Relaxed structures: amorphous SiO2/HfO2 with an oxide layer of 75% Pr and 25% Ta

Each slab has the added oxide between SiO2 below and HfO2 above. Learned potentials melted, quenched and relaxed it. DFT then relaxed only its middle, for up to 12 steps.

A slab (Hf24O110Pr6Si24Ta2), relaxed in r2SCAN:
166
Lattice="10.5 0 0 0 10.5 0 0 0 30" pbc="T T F"
O 6.755 5.609 5.505
O 3.919 6.022 5.496
O 9.316 6.219 5.513
O 10.026 8.776 5.512
O 8.464 3.611 5.68
O 1.366 6.71 5.678
O 8.96 0.891 5.894
Si 8.218 5.173 6.079
Si 10.4 7.28 6.08
O 2.693 2.35 6.192
O 5.055 3.831 6.247
Si 5.292 5.45 6.179
O 0.951 0.298 6.36
Si 9.948 10.167 6.362
Si 2.692 6.386 6.53
Si 8.991 2.382 6.599
O 4.995 1.237 6.887
Si 4.161 2.634 6.864
O 0.071 2.704 6.871
Si 1.38 1.749 6.958
O 3.12 7.67 7.424
O 5.401 6.365 7.546
O 5.299 9.043 7.498
O 2.547 5.173 7.623
O 8.339 5.241 7.698
O 10.437 7.407 7.711
O 9.418 9.768 7.86
Si 5.199 0.071 8.013
O 8.08 2.36 7.953
Si 4.609 7.704 8.081
O 3.86 3.095 8.386
O 1.715 1.569 8.521
O 6.625 0.3 8.721
Si 9.597 8.398 8.71
O 3.906 0.121 8.991
Si 3.162 4.442 8.951
O 8.208 7.57 8.98
Si 8.342 5.941 9.139
Si 7.728 1.465 9.274
Si 2.571 0.731 9.602
O 4.818 7.615 9.68
O 1.813 4.027 9.757
O 6.816 5.732 9.85
O 4.179 5.173 9.969
O 8.785 0.557 10.1
O 10.343 8.409 10.12
O 9.181 5.074 10.181
O 1.901 9.892 10.2
O 7.661 2.764 10.341
Si 5.381 6.236 10.41
O 2.827 1.738 10.798
Si 8.673 3.789 11.118
Si 0.789 9.233 11.115
Si 1.13 4.183 11.19
O 1.041 5.778 11.413
O 10.239 3.348 11.462
Si 8.87 0.144 11.697
O 8.106 9.239 11.873
O 5.435 6.48 12.017
O 10.496 10.345 11.952
Si 2.928 2.167 12.329
O 1.341 8.232 12.297
O 2.121 3.629 12.409
O 7.892 4.309 12.465
O 4.537 2.35 12.556
O 8.538 1.274 12.747
Si 0.836 6.707 12.72
O 9.851 6.534 13.268
O 2.271 1.189 13.37
Pr 7.877 7.751 13.425
O 1.895 6.191 13.834
Si 7.685 3.876 14.032
Pr 4.17 6.336 13.954
Si 5.105 2.261 14.066
O 6.694 2.569 14.188
O 3.723 8.696 14.479
Pr 1.562 9.893 14.511
O 6.986 9.737 14.587
O 4.775 0.797 14.703
O 9.076 3.416 14.665
O 9.736 9.034 14.747
O 4.355 3.501 14.795
Pr 0.668 4.29 14.828
O 6.981 5.123 14.872
Pr 8.729 0.889 15.013
O 5.913 7.518 15.18
Ta 5.269 9.534 15.265
O 0.864 1.407 15.867
O 0.204 6.187 16.118
O 4.392 5.72 16.306
O 2.256 3.918 16.49
Ta 6.367 6.147 16.534
Hf 9.854 8.001 16.476
O 1.163 9.031 16.715
Hf 4.249 3.723 16.761
O 7.973 7.075 16.868
O 8.401 1.908 17.013
O 5.277 2.002 17.011
O 5.268 9.703 17.138
O 8.565 9.571 17.446
O 6.248 4.488 17.65
Hf 1.41 1.962 17.678
Pr 1.656 5.824 17.973
O 0.313 3.636 18.12
O 5.703 7.086 18.177
O 2.881 0.279 18.408
O 0.093 7.519 18.369
Hf 8.664 0.874 18.519
Hf 4.856 0.971 18.535
O 3.285 2.713 18.486
Hf 6.861 8.801 18.504
O 0.208 0.602 18.587
Hf 1.491 9.296 18.704
O 2.876 7.78 18.939
O 6.74 0.302 19.002
Hf 6.889 4.067 19.526
O 3.334 5.19 19.722
O 8.569 5.244 19.658
O 8.378 2.605 19.767
Hf 10.062 3.763 19.939
Hf 4.518 7.096 19.891
O 8.113 8.264 19.868
O 5.334 2.535 20.025
Hf 9.665 7.175 20.081
O 5.5 8.796 20.168
O 1.268 2.553 20.378
Hf 3.275 3.401 20.387
O 0.575 5.525 20.377
O 5.89 5.512 20.47
O 0.557 8.811 20.453
O 4.584 0.281 22.082
O 9.835 0.286 22.08
O 4.588 3.782 22.082
O 9.838 3.788 22.081
O 4.59 7.287 22.085
O 9.841 7.28 22.083
O 1.859 0.281 22.276
O 7.109 0.283 22.279
O 1.863 3.782 22.278
O 7.113 3.783 22.276
O 1.868 7.281 22.276
O 7.115 7.28 22.278
Hf 0.745 2.032 22.563
Hf 5.995 2.033 22.566
Hf 0.747 5.533 22.566
Hf 5.999 5.532 22.567
Hf 0.748 9.03 22.562
Hf 5.996 9.031 22.567
Hf 3.33 0.28 23.665
Hf 8.58 0.282 23.664
Hf 3.33 3.779 23.666
Hf 8.582 3.782 23.666
Hf 3.334 7.281 23.668
Hf 8.584 7.281 23.666
O 4.622 2.031 24.035
O 9.872 2.034 24.032
O 4.625 5.529 24.035
O 9.876 5.532 24.038
O 4.625 9.033 24.04
O 9.874 9.034 24.03
O 2.181 2.029 24.092
O 7.432 2.034 24.093
O 2.184 5.532 24.096
O 7.435 5.531 24.095
O 2.183 9.03 24.092
O 7.434 9.03 24.093

A slab (Hf24O110Pr6Si24Ta2), relaxed in r2SCAN:
166
Lattice="10.5 0 0 0 10.5 0 0 0 30" pbc="T T F"
O 9.346 1.275 5.541
O 10.116 6.56 5.527
O 10.09 9.16 5.457
O 9.196 4.045 5.673
O 2.081 8.043 5.767
Si 0.441 7.893 6.039
O 7.469 5.895 6.207
Si 9.2 10.285 6.233
Si 9.087 5.543 6.318
O 7.614 9.796 6.329
O 4.703 9.292 6.357
O 5.853 1.203 6.523
Si 9.341 2.633 6.462
O 4.55 5.86 6.514
Si 3.198 8.731 6.839
Si 6.062 10.117 6.869
O 5.995 3.833 6.984
Si 6.083 5.442 6.981
O 8.076 2.392 7.442
O 0.166 2.857 7.364
O 2.293 9.936 7.433
Si 6.465 2.39 7.466
O 10.027 10.475 7.638
Si 3.392 6.002 7.715
O 0.282 7.858 7.68
O 1.754 5.787 7.782
O 9.614 5.577 7.895
O 3.493 7.612 7.992
Si 1.002 10.329 8.333
O 6.267 6.156 8.424
Si 0.398 6.431 8.491
O 6.15 9.936 8.485
O 3.85 4.76 8.685
O 1.461 1.271 8.914
Si 0.568 2.601 8.906
O 6.029 2.026 8.984
O 1.514 3.731 9.554
Si 6.25 0.588 9.694
O 9.679 2.431 9.669
O 0.827 9.404 9.655
Si 6.771 6.459 9.908
Si 3.047 4.087 9.955
O 8.218 7.198 9.971
O 0.241 6.465 10.085
O 7.74 0.599 10.338
O 3.775 2.826 10.639
Si 9.005 1.543 10.825
O 6.963 5.07 10.778
O 5.752 7.429 10.768
O 5.136 0.57 10.893
O 2.949 5.311 10.989
Si 9.488 7.017 10.972
Si 0.427 9.625 11.211
O 10.075 0.478 11.403
Si 4.464 1.831 11.739
O 9.907 8.392 11.655
O 8.629 2.549 11.981
O 8.996 5.954 12.165
O 1.682 9.6 12.156
Si 7.507 5.241 12.307
Si 5.404 7.411 12.353
Si 2.913 5.695 12.544
O 5.59 2.574 12.626
O 3.833 7.108 12.619
O 3.364 1.3 12.825
O 1.479 6.183 13.045
O 6.258 6.153 12.976
O 5.788 8.699 13.243
O 3.648 4.585 13.432
O 7.531 4.243 13.551
Pr 7.69 1.543 13.783
Pr 2.16 8.425 13.94
Pr 10.396 4.467 14.111
O 1.4 2.572 14.228
Hf 5.477 4.074 14.162
Si 2.726 1.645 14.284
O 5.567 0.135 14.948
O 9.351 2.581 14.933
Si 5.565 9.011 14.865
O 9.063 10.433 14.854
O 2.086 0.319 15.049
O 3.838 2.378 15.289
O 4.13 8.457 15.344
O 6.393 2.724 15.351
Hf 0.169 1.284 15.643
O 1.468 5.448 15.697
O 9.385 5.829 15.743
O 5.212 5.191 15.763
O 6.803 8.401 15.762
O 1.21 8.057 16.005
Ta 5.533 1.433 16.52
Hf 8.378 9.667 16.576
Pr 3.165 4.272 16.788
Ta 0.333 6.583 16.781
Pr 7.162 6.163 16.859
O 7.185 0.787 16.963
O 0.628 2.712 16.982
O 10.185 10.411 17.089
O 9.306 7.875 17.282
Pr 3.008 9.007 17.48
O 5.029 2.871 17.692
O 4.612 0.234 17.862
O 0.943 5.268 18.213
O 8.626 5.06 18.361
Hf 10.165 3.523 18.557
O 4.581 5.179 18.569
O 1.308 7.66 18.563
O 8.344 9.772 18.719
O 1.532 10.382 18.658
Hf 10.32 9.188 18.852
O 8.845 2.202 19.066
O 6.768 6.952 19.103
O 4.264 8.218 19.268
Hf 5.097 3.374 19.646
O 1.075 2.887 19.724
Hf 4.818 0.23 19.945
O 6.285 1.822 19.873
O 3.611 2.062 19.951
Hf 4.867 6.532 19.998
Hf 8.11 0.723 20.061
Hf 8.302 6.095 20.056
Hf 1.112 6.201 20.068
O 9.821 7.462 20.088
Hf 1.658 1.115 20.18
O 10.132 10.436 20.529
O 6.4 4.833 20.593
O 10.064 4.912 20.553
O 2.996 5.504 20.55
O 6.506 9.95 20.654
O 3.07 10.153 20.703
O 1.278 0.919 22.236
O 4.789 0.914 22.241
O 8.289 0.919 22.238
O 1.273 6.167 22.233
O 4.788 6.164 22.235
O 8.277 6.17 22.236
O 1.278 3.643 22.427
O 4.781 3.638 22.425
O 8.279 3.643 22.429
O 1.284 8.894 22.423
O 4.786 8.891 22.428
O 8.284 8.892 22.433
Hf 3.03 4.757 22.715
Hf 6.53 4.761 22.719
Hf 10.027 4.762 22.717
Hf 3.034 10.01 22.72
Hf 6.537 10.009 22.723
Hf 10.034 10.014 22.72
Hf 1.279 2.177 23.819
Hf 4.782 2.176 23.82
Hf 8.281 2.176 23.82
Hf 1.28 7.427 23.814
Hf 4.783 7.424 23.817
Hf 8.283 7.424 23.821
O 3.031 0.885 24.187
O 6.538 0.886 24.191
O 10.034 0.886 24.194
O 3.03 3.326 24.245
O 6.527 3.327 24.249
O 10.029 3.328 24.247
O 3.031 6.134 24.179
O 6.532 6.134 24.193
O 10.028 6.136 24.189
O 3.031 8.574 24.245
O 10.037 8.577 24.247
O 6.531 8.576 24.25

A slab (Hf24O110Pr6Si24Ta2), relaxed in r2SCAN:
166
Lattice="10.5 0 0 0 10.5 0 0 0 30" pbc="T T F"
O 8.869 8.301 5.486
O 10.175 5.834 5.607
O 0.759 0.532 5.744
O 6.502 7.397 5.733
O 6.655 10.052 5.736
O 0.396 3.266 5.789
O 6.299 2.237 5.873
O 8.28 4 5.888
O 0.887 8.255 6.048
Si 7.415 8.677 6.13
Si 10.03 7.358 6.174
Si 9.808 4.388 6.282
O 5.803 4.938 6.285
Si 6.811 3.659 6.479
Si 0.844 1.93 6.594
Si 6.358 0.833 6.717
Si 0.954 9.727 6.729
Si 6.037 6.415 6.928
O 2.39 1.992 7.157
O 4.859 0.7 7.433
O 2.43 9.941 7.397
O 7.738 0.859 7.616
O 4.779 7.23 7.57
O 9.678 7.114 7.737
O 10.222 1.77 7.794
O 7.6 8.695 7.773
O 10.159 9.803 7.751
Si 3.263 0.778 7.868
O 9.866 4.404 7.897
O 6.827 3.411 8.076
O 7.197 6.24 8.087
Si 9.21 0.554 8.263
Si 8.287 7.394 8.505
O 2.878 5.903 8.638
O 4.265 3.652 8.895
Si 3.914 7.117 8.914
Si 5.808 3.246 9.33
O 1.44 3.74 9.348
Si 10.409 4.375 9.399
O 3.213 8.482 9.404
O 3.172 0.961 9.46
Si 2.909 4.458 9.451
O 9.124 0.626 9.854
O 5.879 1.722 9.924
O 0.166 5.838 9.981
O 8.746 7.762 10.008
O 0.739 8.26 10.195
O 9.158 3.846 10.339
O 4.791 6.667 10.251
O 6.445 4.067 10.553
Si 10.176 7.173 10.712
Si 2.226 8.481 10.703
O 3.17 4.791 11.025
Si 3.054 0.781 11.058
Si 7.876 4.492 11.185
Si 8.691 0.26 11.34
O 7.095 10.317 11.316
Si 5.931 0.99 11.361
O 7.772 6.027 11.441
O 2.17 9.938 11.387
Si 3.869 6.162 11.527
O 4.514 0.326 11.665
O 2.748 7.34 11.732
O 2.334 1.903 11.884
O 9.544 9.66 12.07
O 8.856 1.54 12.346
O 10.05 6.99 12.286
Pr 7.776 8.021 12.48
O 6.321 1.926 12.622
O 8.064 3.896 12.73
O 4.6 5.895 12.925
Pr 0.724 0.805 13.157
Si 7.758 2.387 13.255
O 5.565 8.304 13.449
O 0.295 3.152 13.883
Si 5.433 6.779 14.019
Pr 9.647 5.439 14.085
O 6.887 6.132 14.266
O 2.127 9.671 14.396
O 8.811 7.93 14.607
O 7.841 2.268 14.822
O 9.909 0.014 15.147
Pr 4.405 9.647 15.08
O 1.261 5.286 15.2
O 7.014 10.25 15.307
O 1.825 1.454 15.429
Ta 1.291 3.309 15.466
O 4.68 6.953 15.457
Ta 8.551 9.225 15.867
Hf 1.18 10.135 16.076
O 4.911 1.232 16.196
O 3.067 3.767 16.278
O 9.11 5.25 16.292
Hf 6.861 1.517 16.479
O 6.246 3.473 16.593
Pr 6.895 5.745 16.666
Pr 2.827 6.165 16.665
O 0.052 3.081 16.789
O 2.748 8.87 16.823
O 7.306 8.165 17.019
O 10.215 8.861 17.012
Hf 4.48 3.015 17.492
O 8.14 0.044 17.774
Hf 9.991 4.512 18.093
O 4.638 5.03 18.145
O 1.299 0.238 18.242
O 1.052 5.736 18.19
O 5.944 1.852 18.538
O 8.172 5.184 18.619
O 4.772 9.852 18.575
Hf 2.811 9.234 18.806
Hf 6.755 9.209 18.77
Hf 9.95 9.621 18.904
O 3.348 2.242 19.135
O 3.284 7.322 19.145
O 0.296 3.091 19.399
O 6.187 7.361 19.356
O 0.98 8.388 19.542
O 8.549 8.376 19.582
Hf 1.348 1.602 19.939
Hf 4.744 5.995 19.91
Hf 4.871 0.98 19.957
Hf 1.385 6.473 20.039
Hf 8.045 6.441 20.101
O 10.28 0.328 20.417
O 10.022 5.704 20.406
O 3.01 0.014 20.459
O 6.479 10.339 20.475
O 6.479 5.205 20.601
O 2.951 5.252 20.566
O 1.282 1.312 22.155
O 4.785 1.307 22.154
O 8.29 1.311 22.158
O 1.286 6.563 22.167
O 4.788 6.558 22.163
O 8.293 6.56 22.162
O 4.79 9.28 22.349
O 1.289 4.035 22.363
O 4.785 4.031 22.352
O 8.29 4.034 22.357
O 1.29 9.282 22.355
O 8.294 9.283 22.352
Hf 3.038 5.149 22.65
Hf 6.538 5.149 22.643
Hf 3.04 10.398 22.634
Hf 6.542 10.398 22.638
Hf 10.041 10.402 22.64
Hf 10.04 5.152 22.651
Hf 1.287 2.56 23.745
Hf 4.786 2.56 23.74
Hf 8.288 2.562 23.744
Hf 1.29 7.816 23.75
Hf 4.791 7.814 23.744
Hf 8.292 7.814 23.745
O 3.035 1.267 24.105
O 6.537 1.267 24.11
O 10.038 1.269 24.115
O 3.04 6.521 24.121
O 6.543 6.518 24.115
O 10.039 6.522 24.125
O 3.039 3.708 24.177
O 6.534 3.709 24.167
O 10.037 3.711 24.177
O 3.043 8.963 24.168
O 6.541 8.961 24.166
O 10.041 8.965 24.172

A slab (Hf24O110Pr6Si24Ta2), relaxed in r2SCAN:
166
Lattice="10.5 0 0 0 10.5 0 0 0 29" pbc="T T F"
O 4.819 0.511 5.075
O 2.461 5.691 5.239
O 5.513 8.206 5.227
O 1.726 8.403 5.342
O 7.354 10.024 5.343
O 10.147 10.12 5.316
O 2.208 0.648 5.404
O 3.628 3.132 5.43
O 5.112 5.533 5.416
O 7.657 6.452 5.381
O 10.402 6.494 5.609
Si 5.764 9.775 5.671
Si 3.611 1.467 5.752
Si 3.704 4.766 5.842
Si 6.106 6.777 5.819
Si 1.202 9.896 5.822
Si 1.471 6.856 5.877
Si 8.765 9.824 6.16
Si 8.962 6.721 6.351
O 8.879 8.307 6.756
O 8.666 0.412 7.35
O 5.441 9.821 7.278
O 3.866 1.414 7.352
O 6.324 6.992 7.425
O 1.096 9.805 7.426
O 8.414 3.063 7.497
O 3.632 4.993 7.463
O 1.766 6.825 7.486
O 8.94 5.704 7.631
Si 7.987 1.631 8.147
Si 5.03 0.634 8.169
O 6.371 1.542 8.22
Si 3.048 6.274 8.307
Si 8.961 4.293 8.428
O 4.09 7.516 8.506
O 0.04 3.918 8.788
Si 5.663 7.383 8.829
Si 2.094 10.133 8.837
O 3.74 0.006 9.123
O 1.063 0.756 9.418
O 8.77 1.384 9.578
O 6.131 8.706 9.616
O 7.885 4.318 9.663
O 2.249 6.143 9.713
O 5.935 6.098 9.743
O 2.06 8.841 9.812
O 2.452 3.416 9.989
Si 10.201 1.013 10.27
Si 0.856 3.667 10.254
O 5.207 3.728 10.317
Si 6.494 4.761 10.418
Si 1.559 7.457 10.432
O 10.444 7.623 10.445
O 0.114 2.41 11.023
Si 3.734 3.605 11.018
O 8.104 8.337 11.169
Si 6.538 8.804 11.203
O 10.055 10.223 11.279
O 0.767 4.774 11.499
Si 9.64 8.599 11.491
O 3.421 4.926 11.916
O 6.27 10.201 11.88
O 3.711 2.342 12
O 6.882 5.048 11.95
O 2.014 7.152 11.968
O 5.764 7.624 12.061
Si 1.986 5.554 12.364
O 10.073 8.304 13
Ta 6.721 6.453 13.293
Si 3.933 1.949 13.556
O 3.427 0.408 13.668
O 5.558 2.043 13.846
Pr 1.07 10.042 13.832
O 1.677 5.358 13.912
O 8.559 6.041 13.96
O 7.327 8.206 14
Pr 9.921 4.064 14.122
Pr 5.751 9.961 14.108
O 0.402 1.871 14.411
O 5.42 5.9 14.402
O 3.165 2.94 14.586
O 7.893 3.228 14.583
Ta 9.068 7.742 14.986
O 2.371 8.498 14.981
Si 6.577 2.497 15.089
O 9.649 9.574 15.178
Pr 3.347 6.35 15.475
O 7.069 0.97 15.624
Hf 1.769 2.31 15.831
O 0.138 6.993 15.882
O 4.799 8.321 15.857
O 4.545 0.654 16.055
O 1.59 0.383 16.204
O 5.72 3.223 16.26
O 0.275 3.679 16.356
Hf 3.279 9.641 16.368
O 8.055 7.577 16.453
Pr 9.268 0.631 16.734
Hf 5.885 0.801 17.529
O 4.59 5.672 17.592
Hf 0.61 7.54 17.734
Pr 6.088 7.623 17.733
O 2.012 5.842 17.777
O 2.311 8.659 17.833
O 7.357 9.858 17.847
O 7.413 2.283 17.922
O 2.129 2.753 17.852
O 7.22 5.48 18.022
Hf 5.805 4.034 18.153
Hf 0.718 4.302 18.268
O 9.897 8.962 18.269
O 4.59 9.819 18.256
O 4.882 2.077 18.677
O 10.121 6.102 18.697
O 9.567 0.814 19.103
O 9.605 3.801 19.342
Hf 3.352 5.92 19.446
Hf 8.454 9.534 19.537
Hf 3.165 2.448 19.58
Hf 8.394 5.633 19.575
Hf 3.221 9.143 19.613
Hf 8.335 2.255 19.661
O 4.392 4.221 19.689
O 4.511 7.527 19.652
O 7.629 7.598 19.879
O 2.42 0.564 19.994
O 1.865 4.133 20.015
O 7.11 4.016 20.086
O 1.913 7.534 20.056
O 7.17 0.567 20.159
O 3.159 2.317 21.709
O 8.411 2.318 21.727
O 3.154 5.816 21.709
O 8.406 5.821 21.727
O 3.16 9.33 21.71
O 8.415 9.327 21.728
O 0.629 2.318 21.914
O 5.885 2.32 21.919
O 0.626 5.817 21.91
O 5.881 5.821 21.913
O 0.632 9.319 21.915
O 5.886 9.322 21.919
Hf 1.746 0.57 22.196
Hf 7.001 0.571 22.213
Hf 1.742 4.068 22.193
Hf 6.997 4.07 22.209
Hf 1.741 7.568 22.192
Hf 6.996 7.571 22.21
Hf 4.406 2.319 23.3
Hf 9.663 2.315 23.31
Hf 4.405 5.819 23.298
Hf 9.661 5.816 23.309
Hf 4.409 9.323 23.298
Hf 9.665 9.318 23.31
O 0.312 0.567 23.73
O 3.115 0.574 23.671
O 5.555 0.57 23.732
O 8.369 0.57 23.689
O 0.308 4.066 23.728
O 3.112 4.071 23.666
O 5.551 4.072 23.727
O 8.365 4.069 23.683
O 0.308 7.564 23.725
O 3.112 7.572 23.661
O 5.551 7.57 23.729
O 8.366 7.57 23.683

A slab (Hf24O110Pr6Si24Ta2), relaxed in r2SCAN:
166
Lattice="10.5 0 0 0 10.5 0 0 0 29" pbc="T T F"
O 3.032 5.545 5.128
O 3.666 2.724 5.205
O 1.016 7.548 5.163
O 8.821 7.913 5.43
O 10.329 9.98 5.354
O 4.324 0.111 5.59
O 6.169 8.656 5.553
O 1.853 0.997 5.736
O 9.912 2.078 5.85
O 6.963 6.157 5.793
Si 2.386 6.914 5.81
O 3.54 8.05 5.791
Si 10.304 8.427 5.832
Si 3.625 4.202 5.895
Si 3.38 1.358 6.057
Si 7.364 7.682 6.097
Si 4.714 9.126 6.135
Si 0.332 0.782 6.172
O 7.902 3.769 6.282
O 5.187 4.408 6.262
O 10.488 4.592 6.574
Si 6.7 4.818 6.639
Si 9.413 3.357 6.717
O 2.556 3.998 7.118
O 1.871 6.428 7.294
Si 1.29 4.928 7.53
O 10.494 8.426 7.462
O 3.558 1.579 7.664
O 7.48 7.823 7.696
O 4.841 9.188 7.736
O 0.295 0.471 7.776
O 9.469 2.91 8.278
O 6.757 5.049 8.251
Si 10.331 9.633 8.551
O 4.723 3.605 8.878
O 8.752 9.79 8.915
Si 4.147 2.033 9.052
O 1.157 4.672 9.108
Si 7.731 8.546 9.102
Si 5.03 9.726 9.246
O 5.211 0.839 9.412
Si 6.161 4.191 9.483
Si 8.915 3.405 9.706
O 7.304 3.081 9.795
O 6.379 9.058 9.802
O 0.601 9.215 9.895
O 9.104 4.99 10.022
O 8.364 7.484 10.096
O 3.03 2.073 10.171
O 3.785 9.269 10.199
O 9.706 2.58 10.816
Pr 2.589 4.341 10.81
O 3.274 6.568 10.802
O 5.891 5.019 10.859
Si 9.008 6.298 10.945
Si 3.408 8.056 11.275
O 10.444 6.971 11.395
Si 0.474 8.517 11.354
O 1.988 8.638 11.918
O 1.445 2.64 12.201
O 8.004 5.988 12.182
Pr 2.984 0.889 12.253
Si 10.351 2.761 12.284
O 10.056 9.454 12.303
Si 6.569 5.224 12.364
O 4.258 2.805 12.497
O 4.443 8.366 12.483
O 10.028 4.228 12.89
O 9.699 1.542 13.117
O 6.715 3.801 13.112
O 5.701 6.213 13.29
Si 10.109 0.041 13.518
Si 4.767 7.446 13.808
O 1.184 0.1 14.032
Ta 5.395 2.652 14.001
O 4.443 0.793 14.102
Si 10.014 4.689 14.477
O 3.449 6.913 14.515
O 8.934 10.118 14.535
O 9.824 6.329 14.591
O 5.686 8.444 14.73
O 6.585 1.457 15.179
O 4.618 3.692 15.205
O 0.973 4.54 15.2
O 8.998 3.79 15.328
Pr 8.438 7.971 15.347
Hf 5.191 10.209 15.646
Pr 1.564 6.801 15.733
Ta 1.564 0.341 16.011
O 0.181 8.85 16.149
O 3.228 9.607 16.115
Hf 8.322 0.932 16.156
O 10.367 1.248 16.186
O 2.459 1.875 16.279
O 7.094 9.741 16.373
Pr 10.366 3.649 17.257
Pr 3.618 3.782 17.384
O 8.283 2.316 17.651
O 1.71 5.231 17.682
O 8.616 7.811 17.736
O 5.483 2.49 17.85
O 5.097 10.404 17.845
O 8.572 5.017 17.937
O 5.464 5.163 17.892
O 1.78 7.82 17.939
O 5.192 7.918 17.953
O 1.574 10.387 17.974
O 8.801 10.364 17.994
Hf 10.422 8.948 18.23
Hf 3.461 8.984 18.323
Hf 6.945 3.805 18.371
Hf 6.915 8.984 18.366
O 0.024 2.221 19.223
O 3.275 2.225 19.223
Hf 5.167 1.271 19.413
Hf 8.73 1.232 19.51
Hf 1.726 6.247 19.46
Hf 8.76 6.296 19.475
Hf 5.174 6.38 19.481
Hf 1.661 1.149 19.599
O 10.422 7.506 19.592
O 3.457 7.543 19.74
O 7.005 7.492 19.712
O 6.999 2.336 19.857
O 3.467 5.043 19.884
O 10.479 5.044 19.945
O 3.444 10.266 19.923
O 6.916 10.306 19.878
O 6.955 5.003 20.006
O 10.439 10.238 19.971
O 1.701 0.913 21.606
O 5.208 0.915 21.601
O 8.711 0.909 21.61
O 1.697 6.161 21.606
O 5.206 6.16 21.602
O 8.703 6.159 21.606
O 1.701 3.636 21.794
O 5.204 3.639 21.795
O 8.702 3.632 21.795
O 1.705 8.888 21.797
O 5.209 8.89 21.785
O 8.711 8.885 21.797
Hf 3.452 4.756 22.087
Hf 6.955 4.756 22.089
Hf 10.45 4.755 22.087
Hf 3.458 10.008 22.084
Hf 6.962 10.008 22.084
Hf 10.458 10.008 22.095
Hf 1.704 2.172 23.186
Hf 5.205 2.173 23.184
Hf 8.704 2.171 23.19
Hf 1.702 7.422 23.186
Hf 5.205 7.425 23.179
Hf 8.704 7.42 23.188
O 3.46 0.884 23.551
O 6.956 0.884 23.553
O 10.459 0.883 23.567
O 3.453 3.324 23.614
O 6.953 3.325 23.619
O 10.452 3.323 23.615
O 3.453 6.136 23.552
O 6.955 6.134 23.558
O 10.452 6.131 23.558
O 3.459 8.575 23.609
O 6.953 8.575 23.609
O 10.455 8.573 23.622
